Relaxed structures: Pt2AgSe4

One point defect at a time was put into Pt2AgSe4: Ag vacancy; Pt-on-Ag antisite; Pt vacancy (site 2 of 3). The perfect cell has 28 atoms. Its lattice was held, and the atoms relaxed.

Pt2AgSe4 (P2/m), relaxed in r2SCAN:
{"group": "P2/m", "cell": {"a": 6.568, "b": 7.501, "c": 7.138, "beta": 117.13}, "sites": [["Ag", "2m", 0.1845, 0, 0.4169], ["Pt", "1b", 0, 0.5, 0], ["Pt", "1f", 0, 0.5, 0.5], ["Pt", "2j", 0.5, 0.2556, 0], ["Se", "2m", 0.4613, 0, 0.214], ["Se", "2n", 0.4329, 0.5, 0.206], ["Se", "4o", 0.0746, 0.2781, 0.7743]]}

Pt2AgSe4 (P2/m), relaxed in PBEsol:
{"group": "P2/m", "cell": {"a": 6.503, "b": 7.478, "c": 7.037, "beta": 117.02}, "sites": [["Ag", "2m", 0.1795, 0, 0.4118], ["Pt", "1b", 0, 0.5, 0], ["Pt", "1f", 0, 0.5, 0.5], ["Pt", "2j", 0.5, 0.2544, 0], ["Se", "2m", 0.4647, 0, 0.219], ["Se", "2n", 0.436, 0.5, 0.2081], ["Se", "4o", 0.0748, 0.2769, 0.7742]]}

A neutral Ag vacancy in Pt2AgSe4 (P2/m), 28-atom cell, spin-polarized, relaxed in r2SCAN:
27
Lattice="-3.2028 0 6.4093 6.5674 7.5011 -0.1141 -6.5674 7.5011 0.1141" pbc="T T T"
Pt -0.009 3.754 0.004
Pt -0.009 11.249 0.004
Pt -3.33 5.597 0.075
Pt -3.33 9.405 0.075
Se 4.308 7.501 1.25
Se -2.169 3.754 1.35
Se -2.169 11.248 1.35
Se 1.249 5.403 1.413
Se -2.37 7.501 1.438
Se 1.249 9.599 1.413
Se -5.384 5.459 1.535
Se -5.384 9.543 1.535
Ag 0.16 7.501 2.585
Pt 1.667 3.724 3.134
Pt -4.901 3.777 3.248
Ag 3.333 7.501 3.689
Ag -3.33 7.501 3.859
Se 2.126 5.407 4.864
Se 2.126 9.595 4.864
Se -4.468 5.426 4.995
Se -0.857 7.501 4.996
Se -4.468 9.576 4.995
Se -1.065 3.744 5.069
Se -7.357 7.501 5.084
Se -1.065 11.258 5.069
Pt 0.086 5.594 6.35
Pt 0.086 9.408 6.35

A neutral Ag vacancy in Pt2AgSe4 (P2/m), 28-atom cell, spin-polarized, relaxed in PBEsol:
27
Lattice="-3.1837 0 6.3316 6.5014 7.4777 -0.126 -6.5014 7.4777 0.126" pbc="T T T"
Pt -0.011 3.739 0.002
Pt -0.011 11.217 0.002
Pt -3.296 5.584 0.088
Pt -3.296 9.371 0.088
Se 4.253 7.478 1.246
Se -2.164 3.738 1.349
Se -2.164 11.218 1.349
Se 1.236 5.391 1.388
Se 1.236 9.564 1.388
Se -5.336 5.463 1.523
Se -2.356 7.478 1.461
Se -5.336 9.493 1.523
Ag 0.179 7.478 2.513
Pt 1.639 3.706 3.087
Pt -4.862 3.771 3.214
Ag 3.285 7.478 3.665
Ag -3.309 7.478 3.862
Se 2.092 5.401 4.788
Se 2.092 9.555 4.788
Se -4.438 5.42 4.945
Se -0.844 7.478 4.892
Se -4.438 9.535 4.945
Se -1.05 3.729 4.991
Se -7.275 7.478 5
Se -1.05 11.227 4.991
Pt 0.07 5.583 6.26
Pt 0.07 9.372 6.26

A neutral Pt-on-Ag antisite in Pt2AgSe4 (P2/m), 28-atom cell, relaxed in r2SCAN:
28
Lattice="-3.2028 0 6.4093 6.5674 7.5011 -0.1141 -6.5674 7.5011 0.1141" pbc="T T T"
Pt 0.005 3.759 0.023
Pt 3.328 5.577 -0.021
Pt 3.328 9.425 -0.021
Pt 0.005 11.243 0.023
Se -2.154 3.789 1.37
Se 1.274 5.405 1.446
Se -2.29 7.501 1.353
Se 4.317 7.501 1.36
Se 1.274 9.597 1.446
Se -2.154 11.213 1.37
Se -5.369 5.491 1.54
Se -5.369 9.511 1.54
Pt -6.474 7.501 2.597
Ag 0.197 7.501 2.698
Pt -4.889 3.798 3.268
Pt -4.889 11.204 3.268
Ag -3.609 7.501 3.59
Ag 3.209 7.501 3.777
Se 2.128 5.376 4.886
Se -7.336 7.501 4.916
Se 2.128 9.626 4.886
Se -4.437 5.437 5.009
Se -4.437 9.566 5.009
Se -1.056 3.757 5.088
Se -0.884 7.501 5.066
Se -1.056 11.245 5.088
Pt -6.497 5.609 6.431
Pt -6.497 9.393 6.431

A neutral Pt-on-Ag antisite in Pt2AgSe4 (P2/m), 28-atom cell, relaxed in PBEsol:
28
Lattice="-3.1837 0 6.3316 6.5014 7.4777 -0.126 -6.5014 7.4777 0.126" pbc="T T T"
Pt 0.004 3.746 0.025
Pt 3.291 5.572 -0.032
Pt 3.291 9.384 -0.032
Pt 0.004 11.209 0.025
Se -2.151 3.77 1.371
Se 1.259 5.402 1.422
Se -2.273 7.478 1.374
Se 4.259 7.478 1.352
Se 1.259 9.554 1.422
Se -2.151 11.185 1.371
Se -5.31 5.478 1.53
Se -5.31 9.477 1.53
Pt -6.389 7.478 2.559
Ag 0.212 7.478 2.629
Pt -4.844 3.783 3.232
Pt -4.844 11.172 3.232
Ag -3.582 7.478 3.588
Ag 3.152 7.478 3.736
Se 2.095 5.371 4.817
Se 2.095 9.584 4.817
Se -7.278 7.478 4.857
Se -1.044 3.744 5.009
Se -4.406 5.427 4.952
Se -0.886 7.478 4.963
Se -4.406 9.529 4.952
Se -1.044 11.212 5.009
Pt -6.447 5.599 6.365
Pt -6.447 9.356 6.365

A neutral Pt vacancy (site 2 of 3) in Pt2AgSe4 (P2/m), 28-atom cell, relaxed in r2SCAN:
{"group": "C2/m", "cell": {"a": 13.137, "b": 15.002, "c": 7.165, "beta": 117.55}, "sites": [["Ag", "8j", 0.1344, 0.2577, 0.594], ["Pt", "2c", 0, 0, 0.5], ["Pt", "4g", 0, 0.1221, 0], ["Pt", "4g", 0, 0.3771, 0], ["Pt", "4i", 0.2481, 0.5, 0.9967], ["Se", "4i", 0.1366, 0.5, 0.2036], ["Se", "4i", 0.137, 0, 0.2057], ["Se", "8j", 0.0917, 0.3952, 0.7646], ["Se", "8j", 0.1008, 0.1111, 0.7742], ["Se", "8j", 0.1259, 0.2487, 0.2184]]}

A neutral Pt vacancy (site 2 of 3) in Pt2AgSe4 (P2/m), 28-atom cell, relaxed in PBEsol:
{"group": "C2/m", "cell": {"a": 13.005, "b": 14.955, "c": 7.087, "beta": 117.8}, "sites": [["Ag", "8j", 0.134, 0.2566, 0.5974], ["Pt", "2c", 0, 0, 0.5], ["Pt", "4g", 0, 0.1224, 0], ["Pt", "4g", 0, 0.3763, 0], ["Pt", "4i", 0.2461, 0.5, 0.9902], ["Se", "4i", 0.1365, 0, 0.21], ["Se", "4i", 0.1366, 0.5, 0.2014], ["Se", "8j", 0.0873, 0.3954, 0.7559], ["Se", "8j", 0.1019, 0.1111, 0.7758], ["Se", "8j", 0.1271, 0.2483, 0.2221]]}
